Relaxed point defects in Rh5Ga2Al (Pbam)

Each is one defect in a periodic cell, named by the atoms that it adds and removes. Nearby atoms may have rearranged, and its site needn't be the most stable one. Unless it was free, the lattice is the bulk crystal's, which may come from another functional.

One Rh vacancy (Al8Ga16Rh39), relaxed in r2SCAN:
63
Lattice="-5.2218 0 8.2767 0 0 -16.5534 0 -10.0872 0" pbc="T T T"
Ga -0.807 -8.781 -14.492
Rh -0.866 -6.209 -14.465
Rh -0.017 -10.082 -12.414
Rh -1.866 -7.762 -12.406
Rh -2.619 -5.047 -12.386
Rh -0.757 -2.717 -12.42
Rh -3.515 -8.932 -10.355
Ga -0.805 -8.746 -10.334
Ga -3.43 -6.42 -10.262
Rh -0.873 -6.172 -10.34
Ga -1.822 -3.699 -10.339
Rh -1.754 -1.131 -10.329
Al -2.648 -10.05 -8.277
Rh -0.012 -10.07 -8.277
Rh -1.92 -7.7 -8.277
Al -5.193 -5.2 -8.277
Rh -2.587 -5.039 -8.277
Rh -0.717 -2.701 -8.277
Rh -3.346 -2.338 -8.277
Ga -3.43 -6.42 -6.291
Rh -3.515 -8.932 -6.198
Ga -0.805 -8.746 -6.22
Rh -0.873 -6.172 -6.214
Rh -4.357 -3.942 -6.236
Ga -1.822 -3.699 -6.214
Ga -4.453 -1.347 -6.218
Rh -1.754 -1.131 -6.225
Al -2.629 -10.082 -4.157
Rh -2.619 -5.047 -4.167
Rh -3.37 -2.327 -4.166
Rh -0.017 -10.082 -4.14
Rh -1.866 -7.762 -4.147
Rh -4.475 -7.354 -4.143
Al -5.217 -5.033 -4.136
Rh -0.757 -2.717 -4.133
Rh -3.478 -8.938 -2.075
Ga -0.807 -8.781 -2.061
Ga -3.411 -6.363 -2.077
Rh -0.866 -6.209 -2.088
Rh -4.352 -3.889 -2.075
Ga -1.82 -3.736 -2.075
Ga -4.436 -1.322 -2.07
Rh -1.765 -1.161 -2.079
Al -2.609 -10.063 0
Rh -1.796 -7.735 0
Rh -4.467 -7.385 0
Rh -2.591 -5.064 0
Al -5.191 -5.038 0
Rh -0.729 -2.78 0
Rh -3.334 -2.318 0
Rh -0.023 -0.033 0
Rh -3.478 -8.938 2.075
Ga -3.411 -6.363 2.077
Rh -4.352 -3.889 2.075
Ga -1.82 -3.736 2.075
Ga -4.436 -1.322 2.07
Rh -1.765 -1.161 2.079
Rh -4.475 -7.354 4.143
Al -5.217 -5.033 4.136
Al -2.629 -10.082 4.157
Rh -3.37 -2.327 4.166
Rh -4.357 -3.942 6.236
Ga -4.453 -1.347 6.218

One Ga vacancy (Al8Ga15Rh40), relaxed in r2SCAN:
63
Lattice="-5.2218 0 8.2767 0 0 -16.5534 0 -10.0872 0" pbc="T T T"
Al 0 -5.034 -16.546
Ga -0.749 -8.797 -14.484
Rh -0.874 -6.186 -14.484
Rh -1.865 -7.763 -12.426
Al 0 -5.034 -12.423
Rh -0.744 -2.696 -12.404
Al -2.599 -0.01 -12.42
Ga -0.78 -8.782 -10.373
Rh -0.859 -6.196 -10.354
Rh -3.464 -8.943 -10.346
Ga -3.398 -6.372 -10.342
Ga -1.827 -3.722 -10.339
Rh -1.762 -1.153 -10.33
Rh -1.858 -7.775 -8.291
Rh -4.477 -7.373 -8.271
Rh -2.614 -5.046 -8.27
Al -0.006 -5.042 -8.276
Rh -0.76 -2.715 -8.275
Rh -5.216 -0.019 -8.258
Rh -3.387 -2.326 -8.223
Al -2.64 -0.017 -8.246
Rh -3.459 -8.917 -6.208
Ga -0.785 -8.762 -6.208
Ga -3.424 -6.347 -6.208
Rh -0.88 -6.19 -6.208
Rh -4.401 -3.82 -6.208
Ga -1.866 -3.688 -6.208
Rh -1.725 -1.143 -6.208
Rh -3.387 -2.326 -4.192
Rh -5.216 -0.019 -4.157
Al -2.64 -0.017 -4.169
Rh -1.858 -7.775 -4.124
Rh -4.477 -7.373 -4.144
Rh -2.614 -5.046 -4.145
Al -0.006 -5.042 -4.139
Rh -0.76 -2.715 -4.14
Rh -3.464 -8.943 -2.069
Ga -3.398 -6.372 -2.073
Rh -0.859 -6.196 -2.061
Rh -4.359 -3.894 -2.073
Ga -1.827 -3.722 -2.076
Ga -4.434 -1.327 -2.091
Rh -1.762 -1.153 -2.086
Ga -0.78 -8.782 -2.042
Rh -1.865 -7.763 0.011
Rh -4.476 -7.374 -0.001
Rh -2.614 -5.042 0.001
Rh -0.744 -2.696 -0.011
Rh -3.361 -2.326 -0.003
Rh -5.217 -0.003 -0.009
Al -2.599 -0.01 0.005
Rh -3.462 -8.944 2.069
Ga -3.413 -6.366 2.069
Rh -4.366 -3.892 2.069
Ga -1.821 -3.689 2.069
Ga -4.401 -1.315 2.069
Rh -1.683 -1.141 2.069
Rh -4.476 -7.374 4.14
Rh -2.614 -5.042 4.138
Rh -3.361 -2.326 4.141
Rh -5.217 -0.003 4.147
Rh -4.359 -3.894 6.212
Ga -4.434 -1.327 6.229

One Al vacancy (Al7Ga16Rh40), relaxed in r2SCAN:
63
Lattice="-5.2218 0 8.2767 0 0 -16.5534 0 -10.0872 0" pbc="T T T"
Rh -0.843 -6.163 -14.552
Ga -0.787 -8.762 -14.493
Rh -1.849 -7.738 -12.449
Al 0 -5.044 -12.44
Rh -0.757 -2.726 -12.426
Rh 0 0 -12.418
Rh -3.468 -8.926 -10.354
Rh -0.861 -6.186 -10.358
Ga -0.8 -8.751 -10.348
Ga -3.413 -6.343 -10.316
Ga -1.831 -3.71 -10.347
Rh -1.738 -1.141 -10.342
Al -2.613 -10.074 -8.277
Rh -1.897 -7.731 -8.277
Rh -4.533 -7.273 -8.277
Rh -2.598 -5.022 -8.277
Al 0 -5.044 -8.277
Rh -0.724 -2.714 -8.277
Rh -3.348 -2.335 -8.277
Rh 0 0 -8.277
Rh -4.379 -3.924 -6.275
Rh -3.468 -8.926 -6.199
Ga -0.8 -8.751 -6.205
Ga -3.413 -6.343 -6.237
Rh -0.861 -6.186 -6.196
Ga -1.831 -3.71 -6.207
Ga -4.434 -1.326 -6.217
Rh -1.738 -1.141 -6.211
Rh -3.373 -2.349 -4.173
Rh -1.849 -7.738 -4.104
Rh -4.465 -7.361 -4.149
Rh -2.611 -5.044 -4.138
Al 0 -5.044 -4.113
Rh -0.757 -2.726 -4.128
Al -2.611 0 -4.138
Rh 0 0 -4.135
Rh -3.483 -8.946 -2.065
Ga -0.787 -8.762 -2.06
Ga -3.391 -6.378 -2.07
Rh -4.361 -3.902 -2.081
Ga -4.422 -1.336 -2.072
Rh -1.754 -1.161 -2.078
Rh -0.843 -6.163 -2.001
Ga -1.809 -3.745 -2.04
Rh -1.873 -7.752 0
Rh -4.498 -7.373 0
Rh -2.623 -5.065 0
Rh -0.688 -2.815 0
Rh -3.325 -2.356 0
Al -2.609 -0.014 0
Rh 0 0 0
Ga -1.809 -3.745 2.04
Rh -3.483 -8.946 2.065
Ga -3.391 -6.378 2.07
Rh -4.361 -3.902 2.081
Ga -4.422 -1.336 2.072
Rh -1.754 -1.161 2.078
Rh -4.465 -7.361 4.149
Rh -2.611 -5.044 4.138
Al -2.611 0 4.138
Rh -3.373 -2.349 4.173
Ga -4.434 -1.326 6.217
Rh -4.379 -3.924 6.275
